Relaxed structures from a DFT study of the Σ13 (320)[001] symmetric tilt grain boundary in fluorite NiSi2

They can include metastable forms and reference structures, such as a clean host or a free molecule. Learned potentials proposed many of the starting structures, and made any amorphous part.

One form of the boundary (66 Ni and 132 Si atoms), relaxed in r2SCAN:
198
Lattice="10.7722 0 0 2.693 9.7099 0 0 0 25.2777" pbc="T T T"
Ni 9.45 3 0.231
Ni 4.039 2.986 0.279
Si 5.4 4.845 0.638
Si 8.074 4.837 0.644
Si 10.806 4.839 0.634
Si 2.689 4.85 0.626
Ni 4.034 6.687 1.071
Ni 9.441 6.676 1.083
Si 5.386 8.537 1.444
Si 2.699 8.549 1.466
Si 8.089 8.522 1.468
Si 10.776 8.55 1.482
Ni 1.382 0.727 1.743
Ni 6.738 0.725 1.762
Si 8.101 2.616 2.143
Si 10.81 2.624 2.111
Si 2.727 2.618 2.179
Si 5.39 2.609 2.165
Ni 6.734 4.449 2.477
Ni 1.381 4.476 2.47
Si 5.337 6.25 2.967
Si 8.122 6.214 2.998
Si 10.739 6.239 2.995
Si 2.73 6.3 3.011
Ni 6.703 8.077 3.289
Ni 12.107 8.115 3.315
Si 5.303 0.325 3.547
Si 10.729 0.317 3.575
Si 2.773 0.36 3.576
Si 8.129 0.393 3.661
Ni 9.512 2.263 3.904
Ni 4.094 2.277 4.09
Si 10.916 4.017 4.514
Si 2.596 4.102 4.452
Si 5.499 4.126 4.457
Si 7.949 3.887 4.707
Ni 9.418 5.74 4.994
Ni 4.019 5.833 4.985
Si 8.072 7.637 5.133
Si 5.322 7.74 5.147
Si 10.728 7.68 5.141
Si 2.705 7.843 5.226
Ni 1.376 0.018 5.28
Ni 9.324 9.543 5.254
Si 5.779 1.988 5.749
Si 10.634 1.742 5.844
Ni 8.107 1.811 5.838
Si 2.465 2.02 5.763
Si 10.863 9.469 6.917
Si 8.118 5.548 7.05
Ni 6.722 7.408 7.001
Ni 12.076 7.538 7.002
Si 5.522 9.439 6.971
Si 7.91 9.44 6.972
Si 5.332 5.554 7.055
Si 10.75 5.608 7.061
Si 2.7 5.664 7.072
Ni 6.75 3.657 7.562
Ni 1.366 3.765 7.642
Si 8.038 1.843 8.142
Si 10.867 1.839 8.193
Si 2.686 1.926 8.189
Si 5.387 1.878 8.188
Ni 1.434 0.02 8.722
Ni 9.356 9.672 8.726
Si 10.755 7.799 8.849
Si 2.706 7.876 8.778
Si 5.376 7.779 8.866
Si 8.051 7.75 8.872
Ni 4.047 5.938 9.107
Ni 9.413 5.916 9.124
Si 2.673 4.142 9.494
Si 5.429 4.126 9.452
Si 8.053 4.089 9.458
Si 10.785 4.091 9.462
Ni 9.413 2.22 9.96
Ni 4.046 2.28 10.007
Si 10.754 0.344 10.404
Si 8.084 0.36 10.43
Si 2.738 0.378 10.484
Si 5.329 0.37 10.478
Ni 6.721 8.165 10.747
Ni 12.105 8.183 10.706
Si 2.697 6.336 10.967
Si 5.361 6.309 11.019
Si 8.093 6.314 11.034
Si 10.75 6.32 11.019
Ni 1.334 4.475 11.38
Ni 6.739 4.468 11.386
Si 8.077 2.626 11.829
Si 10.767 2.627 11.82
Si 2.676 2.635 11.853
Si 5.388 2.645 11.857
Ni 1.331 0.758 12.282
Ni 6.719 0.769 12.28
Si 2.675 8.581 12.563
Si 5.367 8.576 12.588
Si 8.076 8.581 12.582
Si 10.758 8.588 12.552
Ni 4.016 6.71 12.87
Ni 9.426 6.724 12.918
Si 2.659 4.871 13.273
Si 5.391 4.873 13.282
Si 8.065 4.865 13.277
Si 10.777 4.86 13.265
Ni 4.024 3.034 13.722
Ni 9.431 3.023 13.71
Si 2.689 1.16 14.121
Si 5.376 1.188 14.107
Si 8.08 1.173 14.083
Si 10.766 1.161 14.105
Ni 6.727 8.985 14.401
Ni 12.083 8.983 14.382
Si 2.655 7.086 14.75
Si 5.364 7.094 14.781
Si 8.076 7.101 14.804
Si 10.738 7.092 14.818
Ni 12.084 5.234 15.108
Ni 6.732 5.261 15.116
Si 10.735 3.41 15.65
Si 2.727 3.471 15.634
Si 5.344 3.496 15.637
Si 8.128 3.46 15.606
Ni 6.763 1.633 15.927
Ni 1.359 1.595 15.954
Si 2.736 9.393 16.214
Si 8.162 9.385 16.186
Si 10.692 9.35 16.215
Si 5.336 9.317 16.3
Ni 3.954 7.447 16.543
Ni 9.371 7.433 16.729
Si 7.967 5.584 17.096
Si 10.869 5.608 17.091
Si 2.549 5.693 17.153
Si 5.516 5.823 17.346
Ni 9.446 3.877 17.624
Ni 4.047 3.97 17.633
Si 2.737 2.03 17.779
Si 8.143 1.97 17.786
Si 5.393 2.073 17.772
Ni 4.142 0.167 17.893
Si 10.761 1.867 17.865
Ni 12.089 9.692 17.919
Si 7.686 7.722 18.387
Si 11 7.69 18.401
Ni 5.359 7.899 18.477
Si 2.831 7.968 18.483
Si 2.602 0.241 19.556
Si 5.555 0.27 19.61
Si 7.943 0.271 19.61
Ni 1.389 2.172 19.641
Ni 6.743 2.302 19.64
Si 10.765 4.046 19.71
Si 2.715 4.102 19.7
Si 5.348 4.162 19.689
Si 8.133 4.156 19.694
Ni 6.715 6.053 20.201
Ni 12.099 5.945 20.281
Si 8.079 7.832 20.827
Si 10.779 7.784 20.828
Si 2.598 7.871 20.832
Si 5.427 7.867 20.781
Ni 4.109 0.037 21.365
Si 10.76 1.834 21.417
Ni 12.031 9.69 21.36
Si 2.71 1.911 21.487
Si 8.089 1.93 21.505
Si 5.414 1.96 21.511
Ni 9.418 3.772 21.746
Ni 4.052 3.794 21.763
Si 2.681 5.619 22.101
Si 5.412 5.621 22.097
Si 8.036 5.584 22.091
Si 10.792 5.568 22.133
Ni 9.419 7.43 22.645
Ni 4.053 7.49 22.599
Si 2.711 9.366 23.043
Si 5.382 9.35 23.069
Si 8.136 9.339 23.117
Si 10.727 9.332 23.122
Ni 1.36 1.527 23.345
Ni 6.744 1.545 23.386
Si 10.768 3.374 23.606
Si 2.715 3.39 23.658
Si 5.372 3.396 23.673
Si 8.104 3.401 23.657
Ni 6.726 5.242 24.024
Ni 12.131 5.235 24.018
Si 2.698 7.083 24.459
Si 5.388 7.084 24.468
Si 8.077 7.065 24.496
Si 10.79 7.075 24.492
Ni 6.747 8.941 24.918
Ni 12.134 8.952 24.921
Si 2.708 1.122 25.19
Si 5.389 1.129 25.221
Si 8.098 1.134 25.227
Si 10.79 1.129 25.202

One form of the boundary (66 Ni and 132 Si atoms), relaxed in r2SCAN:
198
Lattice="10.7722 0 0 2.693 9.7099 0 0 0 25.2402" pbc="T T T"
Si 3.995 6.069 0.075
Si 6.722 6.077 0.087
Si 9.423 6.055 0.076
Si 12.108 6.055 0.069
Ni 2.665 7.938 0.413
Ni 8.081 7.93 0.395
Si 1.329 0.091 0.734
Si 4.02 0.073 0.755
Si 6.751 0.055 0.821
Si 9.387 0.072 0.8
Ni 5.393 1.896 1.234
Ni 10.742 1.924 1.21
Si 1.326 3.774 1.61
Si 4.04 3.755 1.592
Si 6.721 3.763 1.619
Si 9.419 3.798 1.622
Ni 5.347 5.652 1.879
Ni 10.765 5.68 1.921
Si 4.008 7.543 2.3
Si 12.123 7.547 2.32
Si 6.692 7.553 2.251
Si 9.402 7.559 2.311
Ni 5.347 9.406 2.549
Ni 10.772 9.385 2.696
Si 1.307 1.49 3.091
Si 4.072 1.463 3.106
Si 6.7 1.467 3.148
Si 9.456 1.492 3.121
Ni 2.722 3.314 3.435
Ni 8.081 3.351 3.459
Si 3.993 5.28 3.741
Si 6.76 5.283 3.697
Si 12.202 5.264 3.715
Si 9.358 5.358 3.818
Ni 7.96 7.217 4.082
Ni 2.699 7.163 4.215
Si 4.163 8.988 4.578
Si 6.598 9.041 4.579
Si 12.042 8.989 4.629
Si 9.521 8.862 4.855
Ni 10.819 0.997 5.119
Ni 5.374 1.052 5.102
Si 1.363 2.916 5.281
Si 9.497 2.91 5.261
Si 4.072 2.987 5.291
Si 6.689 2.954 5.267
Ni 10.853 4.804 5.407
Ni 5.399 4.962 5.467
Ni 9.403 6.817 6.031
Si 11.738 6.953 6.026
Si 6.878 6.895 6.099
Si 4.268 7.005 6.112
Si 6.693 0.767 7.14
Ni 8.09 2.655 7.093
Si 9.337 4.672 7.069
Si 1.394 0.697 7.195
Si 4.077 0.745 7.162
Si 9.461 0.717 7.172
Ni 2.721 2.686 7.151
Si 1.412 4.629 7.216
Si 6.859 4.623 7.158
Si 3.976 4.677 7.236
Ni 5.543 8.48 7.641
Ni 10.688 8.583 7.615
Si 2.59 6.658 7.828
Si 9.553 6.706 8.348
Si 6.581 6.638 8.516
Ni 5.458 4.665 8.922
Ni 10.693 4.687 8.89
Si 4.061 2.849 9.028
Si 6.775 2.812 9.008
Si 9.429 2.811 8.981
Si 1.334 2.857 9.014
Ni 5.406 0.978 9.223
Ni 10.802 0.954 9.211
Si 4.121 8.801 9.53
Si 12.074 8.811 9.503
Si 6.717 8.894 9.627
Si 9.483 8.879 9.589
Ni 2.701 7.038 10.083
Ni 8.098 7.033 10.152
Si 4.01 5.171 10.543
Si 12.148 5.175 10.524
Si 6.799 5.128 10.639
Si 9.403 5.151 10.613
Ni 2.689 3.233 10.862
Ni 8.113 3.2 10.878
Si 1.34 1.347 11.128
Si 9.481 1.334 11.121
Si 4.062 1.381 11.144
Si 6.722 1.366 11.145
Ni 10.779 9.244 11.498
Ni 5.405 9.253 11.542
Si 4.055 7.395 11.919
Si 12.141 7.405 11.913
Si 6.729 7.41 11.987
Si 9.448 7.413 11.981
Ni 5.4 5.528 12.429
Ni 10.797 5.55 12.424
Si 6.743 3.633 12.707
Si 9.47 3.641 12.695
Si 1.357 3.655 12.689
Si 4.042 3.655 12.696
Ni 5.384 1.779 13.015
Ni 10.8 1.772 13.033
Si 4.078 9.638 13.42
Si 9.445 9.637 13.375
Si 12.136 9.619 13.354
Si 6.714 9.655 13.441
Ni 2.723 7.785 13.83
Ni 8.072 7.814 13.854
Si 4.046 5.912 14.242
Si 6.745 5.947 14.239
Si 12.139 5.936 14.231
Si 9.425 5.955 14.212
Ni 2.7 4.03 14.541
Ni 8.118 4.058 14.499
Si 1.342 2.163 14.94
Si 4.063 2.151 14.931
Si 6.773 2.157 14.872
Si 9.458 2.167 14.92
Ni 8.118 0.304 15.17
Ni 2.693 0.325 15.316
Si 4.01 8.218 15.741
Si 9.394 8.247 15.726
Si 12.158 8.22 15.711
Si 6.766 8.243 15.768
Ni 5.384 6.359 16.079
Ni 10.744 6.396 16.055
Si 1.263 4.445 16.335
Si 6.705 4.426 16.317
Si 4.107 4.352 16.438
Si 9.472 4.43 16.361
Ni 5.505 2.493 16.702
Ni 10.767 2.546 16.835
Si 1.424 0.721 17.249
Si 6.868 0.669 17.199
Si 9.302 0.722 17.198
Si 3.945 0.848 17.475
Ni 2.646 8.713 17.739
Ni 8.091 8.658 17.722
Si 9.393 6.723 17.911
Si 3.968 6.8 17.881
Si 6.776 6.756 17.887
Si 12.102 6.794 17.901
Ni 2.612 4.906 18.027
Ni 8.066 4.748 18.087
Si 1.727 2.757 18.646
Si 9.197 2.705 18.732
Si 6.587 2.815 18.719
Ni 4.062 2.893 18.651
Si 4.128 5.038 19.689
Ni 5.375 7.055 19.713
Si 6.606 5.087 19.778
Si 12.054 5.081 19.836
Ni 10.744 7.024 19.771
Si 6.773 8.943 19.76
Si 4.004 8.993 19.792
Si 9.388 8.965 19.782
Si 12.072 9.013 19.815
Si 9.49 5.033 19.857
Ni 2.777 1.127 20.235
Ni 7.922 1.23 20.261
Si 10.875 3.052 20.448
Si 3.912 3.004 20.968
Si 6.884 3.072 21.136
Ni 2.772 5.023 21.51
Ni 8.007 5.045 21.542
Si 4.036 6.899 21.601
Si 6.691 6.898 21.629
Si 9.404 6.861 21.648
Si 12.131 6.853 21.634
Ni 8.06 8.732 21.843
Ni 2.663 8.756 21.831
Si 1.391 0.899 22.124
Si 3.982 0.831 22.209
Si 6.749 0.816 22.247
Si 9.345 0.908 22.15
Ni 10.764 2.672 22.703
Ni 5.367 2.677 22.772
Si 1.317 4.535 23.144
Si 9.455 4.539 23.163
Si 4.062 4.559 23.233
Si 6.666 4.582 23.259
Ni 5.353 6.51 23.498
Ni 10.776 6.477 23.482
Si 3.985 8.376 23.741
Si 12.125 8.363 23.748
Si 6.743 8.344 23.765
Si 9.403 8.329 23.764
Ni 2.686 0.465 24.118
Ni 8.06 0.457 24.162
Si 1.325 2.304 24.533
Si 9.41 2.315 24.539
Si 4.017 2.297 24.601
Si 6.736 2.3 24.607
Ni 2.668 4.16 25.044
Ni 8.065 4.182 25.049

One form of the boundary (34 Ni and 68 Si atoms), relaxed in r2SCAN:
102
Lattice="5.3861 0 0 -2.693 9.7099 0 0 0 25.903" pbc="T T T"
Si 0.101 9.155 0.333
Si 2.772 9.156 0.336
Ni 4.136 1.331 0.631
Si 0.079 3.195 1.009
Si 2.777 3.192 0.995
Ni -1.268 5.042 1.43
Si 0.081 6.886 1.826
Si 2.77 6.889 1.822
Ni -1.269 8.746 2.195
Si 0.103 0.931 2.483
Si 2.771 0.923 2.477
Ni 1.439 2.802 2.868
Si 0.083 4.659 3.279
Si 2.784 4.662 3.289
Ni 1.434 6.502 3.718
Si 0.082 8.357 4.034
Si 2.794 8.365 4.07
Ni 4.129 0.529 4.283
Si 0.064 2.392 4.735
Si 2.816 2.413 4.704
Ni 4.133 4.296 5.129
Si 0.133 6.125 5.64
Si 2.761 6.126 5.618
Ni -1.237 7.943 5.917
Si 2.762 0.14 6.128
Si 0.106 0.145 6.207
Ni 1.457 2.025 6.487
Si 0.218 3.943 6.887
Si 2.816 3.916 7.016
Ni 1.499 5.729 7.615
Si 2.79 7.601 7.835
Si 0.01 7.518 7.889
Ni 1.36 9.379 7.898
Si 3.001 1.705 8.129
Si -0.605 3.081 8.833
Ni 1.15 1.574 9.339
Si 2.672 9.439 9.707
Si -0.116 9.48 9.659
Ni -1.366 7.511 9.813
Si 2.551 5.657 9.973
Si 0.041 5.691 10.061
Ni 3.99 3.986 10.705
Si 2.612 2.115 11
Si -0.133 2.044 11.114
Ni 3.927 0.139 11.502
Si -0.098 7.943 11.727
Si 2.649 7.938 11.688
Ni 1.285 6.149 12.094
Si -0.071 4.312 12.507
Si 2.624 4.31 12.479
Ni 1.276 2.43 12.934
Si -0.079 0.554 13.288
Si 2.592 0.555 13.285
Ni -1.443 8.379 13.583
Si -0.084 6.518 13.946
Si 2.614 6.515 13.961
Ni 3.961 4.668 14.382
Si -0.077 2.821 14.774
Si 2.612 2.824 14.777
Ni 3.962 0.964 15.147
Si -0.078 8.787 15.429
Si 2.591 8.779 15.435
Ni 1.254 6.907 15.819
Si -0.091 5.048 16.24
Si 2.61 5.051 16.23
Ni 1.259 3.208 16.669
Si -0.101 1.345 17.022
Si 2.611 1.353 16.985
Ni -1.436 9.181 17.235
Si -0.123 7.297 17.655
Si 2.63 7.318 17.686
Ni -1.439 5.414 18.081
Si -0.068 3.584 18.57
Si 2.56 3.585 18.591
Ni 3.93 1.767 18.869
Si -0.069 9.57 19.08
Si 2.587 9.564 19.158
Ni 1.236 7.685 19.438
Si 2.475 5.767 19.839
Si -0.123 5.794 19.968
Ni 1.194 3.981 20.567
Ni 1.333 0.331 20.85
Si -0.097 2.109 20.786
Si 2.683 2.192 20.84
Si -0.308 8.005 21.08
Si 3.298 6.629 21.784
Ni 1.543 8.135 22.291
Si 2.809 0.23 22.611
Si 0.021 0.271 22.659
Ni 4.059 2.199 22.764
Si 0.142 4.053 22.925
Si 2.652 4.019 23.012
Ni -1.297 5.724 23.657
Si 0.082 7.595 23.952
Si 2.826 7.666 24.066
Ni -1.234 9.571 24.454
Si 0.044 1.772 24.639
Si 2.791 1.767 24.678
Ni 1.408 3.56 25.046
Si 0.069 5.4 25.43
Si 2.764 5.398 25.458
Ni 1.417 7.28 25.885

One form of the boundary (32 Ni and 64 Si atoms), relaxed in r2SCAN:
96
Lattice="5.3861 0 0 -2.693 9.7099 0 0 0 24.5317" pbc="T T T"
Si -1.356 7.628 0.279
Si 1.356 7.628 0.279
Ni 2.693 9.5 0.695
Si 1.35 1.651 1.12
Si 4.037 1.651 1.12
Ni 0 3.54 1.334
Si -1.349 5.376 1.788
Si 1.349 5.376 1.788
Ni 0 7.248 2.123
Si -1.337 9.112 2.55
Si 1.337 9.112 2.55
Ni 2.693 1.239 3.013
Si 1.331 3.12 3.236
Si 4.055 3.12 3.236
Ni 2.693 4.971 3.654
Si -1.364 6.888 3.995
Si 1.364 6.888 3.995
Ni 2.693 8.733 4.35
Si 1.375 0.799 4.923
Si 4.011 0.799 4.923
Ni 0 2.713 5.075
Si 1.328 4.667 5.484
Si 4.058 4.667 5.484
Ni 0 6.503 5.713
Si -1.474 8.318 6.419
Si 1.474 8.318 6.419
Si 1.503 2.599 6.832
Si 3.883 2.599 6.832
Ni 2.693 0.458 6.87
Si -1.233 5.183 7.915
Si 1.233 5.183 7.915
Ni 0 7.244 7.923
Ni 0 3.14 8.513
Si 1.382 1.151 8.828
Si 4.004 1.151 8.828
Ni 2.693 9.166 9.407
Si -1.361 7.338 9.667
Si 1.361 7.338 9.667
Ni 2.693 5.363 9.774
Si 1.346 3.534 10.313
Si 4.04 3.534 10.313
Ni 2.693 1.686 10.714
Si -1.301 9.521 11.133
Si 1.301 9.521 11.133
Ni 0 7.635 11.581
Si -1.373 5.776 11.73
Si 1.373 5.776 11.73
Ni 0 3.961 12.206
Si 1.337 2.082 12.544
Si 4.049 2.082 12.544
Ni 0 0.21 12.961
Si -1.344 8.059 13.386
Si 1.344 8.059 13.386
Ni 2.693 6.17 13.6
Si 1.344 4.334 14.054
Si 4.042 4.334 14.054
Ni 2.693 2.462 14.389
Si 1.356 0.597 14.816
Si 4.03 0.597 14.816
Ni 0 8.471 15.279
Si -1.362 6.59 15.502
Si 1.362 6.59 15.502
Ni 0 4.739 15.92
Si 1.329 2.822 16.261
Si 4.057 2.822 16.261
Ni 0 0.977 16.616
Si -1.318 8.911 17.189
Si 1.318 8.911 17.189
Ni 2.693 6.997 17.341
Si -1.365 5.042 17.75
Si 1.365 5.042 17.75
Ni 2.693 3.207 17.979
Si 1.219 1.392 18.684
Si 4.167 1.392 18.684
Si -1.19 7.111 19.098
Si 1.19 7.111 19.098
Ni 0 9.252 19.136
Ni 2.693 2.466 20.189
Si 1.46 4.527 20.18
Si 3.927 4.527 20.18
Ni 2.693 6.57 20.779
Si -1.311 8.559 21.094
Si 1.311 8.559 21.094
Ni 0 0.544 21.673
Si 1.332 2.372 21.933
Si 4.054 2.372 21.933
Ni 0 4.347 22.04
Si -1.347 6.176 22.579
Si 1.347 6.176 22.579
Ni 0 8.023 22.98
Si 1.392 0.189 23.399
Si 3.994 0.189 23.399
Ni 2.693 2.075 23.847
Si 1.32 3.934 23.996
Si 4.066 3.934 23.996
Ni 2.693 5.749 24.472

One form of the boundary (32 Ni and 64 Si atoms), relaxed in r2SCAN:
96
Lattice="5.3861 0 0 -2.693 9.7099 0 0 0 24.7586" pbc="T T T"
Ni 2.693 7.906 0.102
Si 1.356 0.06 0.445
Si 4.03 0.06 0.445
Ni 0 1.905 0.887
Si 1.341 3.766 1.248
Si 4.045 3.766 1.248
Ni 0 5.633 1.686
Si -1.351 7.537 1.987
Si 1.351 7.537 1.987
Ni 0 9.399 2.27
Si 1.308 1.495 2.79
Si 4.078 1.495 2.79
Ni 2.693 3.326 3.048
Si -1.41 5.206 3.498
Si 1.41 5.206 3.498
Ni 2.693 7.189 3.863
Si -1.224 9.019 4.279
Si 1.224 9.019 4.279
Ni 0 1.019 4.723
Si 1.321 2.995 4.976
Si 4.065 2.995 4.976
Ni 0 4.87 5.225
Si -1.21 6.84 5.552
Si 1.21 6.84 5.552
Si 1.312 0.746 6.743
Si 4.074 0.746 6.743
Ni 2.693 2.569 6.697
Ni 0 8.551 7.205
Si -1.298 6.619 7.821
Si 1.298 6.619 7.821
Ni 0 4.783 8.199
Si 1.339 2.928 8.443
Si 4.047 2.928 8.443
Ni 0 1.014 8.749
Si -1.331 8.903 9.054
Si 1.331 8.903 9.054
Ni 2.693 7.04 9.566
Si -1.382 5.111 9.954
Si 1.382 5.111 9.954
Ni 2.693 3.259 10.384
Si 1.337 1.411 10.599
Si 4.049 1.411 10.599
Ni 0 9.256 10.94
Si -1.337 7.415 11.395
Si 1.337 7.415 11.395
Ni 0 5.531 11.776
Si 1.346 3.671 12.191
Si 4.04 3.671 12.191
Ni 0 1.804 12.481
Si -1.337 9.65 12.824
Si 1.337 9.65 12.824
Ni 2.693 7.805 13.267
Si -1.352 5.944 13.627
Si 1.352 5.944 13.627
Ni 2.693 4.077 14.065
Si 1.342 2.173 14.366
Si 4.044 2.173 14.366
Ni 2.693 0.311 14.649
Si -1.385 8.215 15.17
Si 1.385 8.215 15.17
Ni 0 6.384 15.427
Si 1.283 4.504 15.877
Si 4.103 4.504 15.877
Ni 0 2.521 16.242
Si 1.469 0.691 16.658
Si 3.917 0.691 16.658
Ni 2.693 8.691 17.102
Si -1.372 6.715 17.355
Si 1.372 6.715 17.355
Ni 2.693 4.84 17.605
Si 1.483 2.869 17.932
Si 3.903 2.869 17.932
Ni 0 7.141 19.076
Si -1.381 8.964 19.122
Si 1.381 8.964 19.122
Ni 2.693 1.159 19.584
Si 1.396 3.091 20.2
Si 3.991 3.091 20.2
Ni 2.693 4.927 20.578
Si -1.354 6.782 20.822
Si 1.354 6.782 20.822
Ni 2.693 8.696 21.128
Si 1.363 0.807 21.433
Si 4.024 0.807 21.433
Ni 0 2.67 21.945
Si 1.311 4.599 22.334
Si 4.075 4.599 22.334
Ni 0 6.451 22.764
Si -1.356 8.299 22.979
Si 1.356 8.299 22.979
Ni 2.693 0.454 23.319
Si 1.356 2.295 23.775
Si 4.031 2.295 23.775
Ni 2.693 4.179 24.155
Si -1.347 6.039 24.571
Si 1.347 6.039 24.571

One form of the boundary (32 Ni and 64 Si atoms), relaxed in r2SCAN:
96
Lattice="5.3861 0 0 -2.693 9.7099 0 0 0 24.4443" pbc="T T T"
Si -1.312 5.798 0.315
Si 1.312 5.798 0.315
Ni 2.693 7.67 0.419
Si -1.38 9.55 0.882
Si 1.38 9.55 0.882
Ni 0 1.705 1.329
Si 1.36 3.545 1.752
Si 4.026 3.545 1.752
Ni 0 5.356 2.261
Si -1.415 7.372 2.338
Si 1.415 7.372 2.338
Ni 0 9.141 2.596
Si 1.304 1.099 3.229
Si 4.082 1.099 3.229
Ni 2.693 3.097 3.544
Si 1.46 5.128 4.208
Si 3.926 5.128 4.208
Ni 0 7.027 4.156
Ni 2.693 7.173 4.214
Ni 0 0.312 5.207
Si 1.179 2.522 5.221
Si 4.207 2.522 5.221
Si -1.28 8.154 5.751
Si 1.28 8.154 5.751
Si 1.489 4.679 6.585
Si 3.897 4.679 6.585
Ni 2.693 2.636 6.957
Si 1.324 0.751 7.112
Si 4.062 0.751 7.112
Ni 0 8.681 7.651
Si -1.408 6.83 7.892
Si 1.408 6.83 7.892
Ni 0 4.966 8.312
Si 1.344 3.092 8.762
Si 4.042 3.092 8.762
Ni 0 1.208 9.006
Si -1.352 9.066 9.449
Si 1.352 9.066 9.449
Ni 2.693 7.197 9.824
Si -1.325 5.347 10.208
Si 1.325 5.347 10.208
Ni 2.693 3.516 10.656
Si 1.362 1.613 10.87
Si 4.024 1.613 10.87
Ni 0 9.448 11.286
Si -1.344 7.584 11.706
Si 1.344 7.584 11.706
Ni 0 5.722 12.078
Si 1.381 3.912 12.537
Si 4.005 3.912 12.537
Ni 0 2.04 12.642
Si 1.313 0.16 13.105
Si 4.073 0.16 13.105
Ni 2.693 8.005 13.552
Si -1.333 6.164 13.974
Si 1.333 6.164 13.974
Ni 2.693 4.354 14.483
Si 1.279 2.338 14.56
Si 4.108 2.338 14.56
Ni 2.693 0.569 14.818
Si -1.389 8.611 15.451
Si 1.389 8.611 15.451
Ni 0 6.613 15.766
Ni 0 2.537 16.436
Ni 2.693 2.683 16.378
Si -1.233 4.582 16.43
Si 1.233 4.582 16.43
Si -1.514 7.188 17.443
Si 1.514 7.188 17.443
Ni 2.693 9.398 17.429
Si 1.413 1.556 17.974
Si 3.973 1.556 17.974
Si -1.204 5.031 18.807
Si 1.204 5.031 18.807
Ni 0 7.074 19.179
Si -1.369 8.959 19.334
Si 1.369 8.959 19.334
Ni 2.693 1.029 19.874
Si 1.285 2.88 20.114
Si 4.101 2.88 20.114
Ni 2.693 4.744 20.534
Si -1.349 6.618 20.984
Si 1.349 6.618 20.984
Ni 2.693 8.502 21.228
Si 1.341 0.644 21.671
Si 4.046 0.644 21.671
Ni 0 2.513 22.046
Si 1.368 4.363 22.43
Si 4.018 4.363 22.43
Ni 0 6.194 22.878
Si -1.331 8.097 23.092
Si 1.331 8.097 23.092
Ni 2.693 0.262 23.509
Si 1.349 2.126 23.928
Si 4.037 2.126 23.928
Ni 2.693 3.988 24.3
